Relaxed structures from a DFT study of gaseous GaEtCl; name: chloro(ethyl)gallium

They can include metastable forms and fragments. An ion may have rearranged or come apart. Learned potentials proposed many of the starting structures.

The neutral form of GaEtCl (2 C, 1 Cl, 1 Ga and 5 H atoms, doublet), relaxed in ωB97X-D3(BJ):
9
pbc="F F F"
Ga 1.143 -1.481 -0.766
C -0.596 0.52 0.524
C 0.015 0.186 -0.836
H -1.259 -0.275 0.874
H 0.174 0.654 1.286
H -1.184 1.442 0.47
H 0.685 0.977 -1.188
H -0.743 0.039 -1.609
Cl 1.765 -2.061 1.244

The cation of GaEtCl (2 C, 1 Cl, 1 Ga and 5 H atoms, charge +1, singlet), relaxed in ωB97X-D3(BJ):
9
pbc="F F F"
Ga 1.155 -1.331 -0.118
C -0.756 0.737 0.504
C 0.047 0.15 -0.665
H -1.439 0.008 0.941
H -0.112 1.133 1.29
H -1.356 1.563 0.119
H 0.736 0.874 -1.11
H -0.59 -0.244 -1.462
Cl 2.315 -2.89 0.501

The anion of GaEtCl (2 C, 1 Cl, 1 Ga and 5 H atoms, charge -1, singlet), relaxed in ωB97X-D3(BJ):
9
pbc="F F F"
Ga -0.137 1.164 1.647
C 0.919 -0.239 -0.815
C -0.349 -0.125 0.032
H 1.765 -0.595 -0.213
H 1.219 0.739 -1.212
H 0.829 -0.92 -1.675
H -0.65 -1.105 0.427
H -1.196 0.232 -0.57
Cl -2.4 0.849 2.381
